Relaxed crystal structures

ZrNb4C4 (I4/m), relaxed in r2SCAN:
{"group": "I4/m", "cell": {"a": 7.194, "c": 4.467}, "sites": [["Zr", "2a", 0, 0, 0], ["Nb", "8h", 0.1815, 0.3853, 0], ["C", "8h", 0.0999, 0.6956, 0]]}
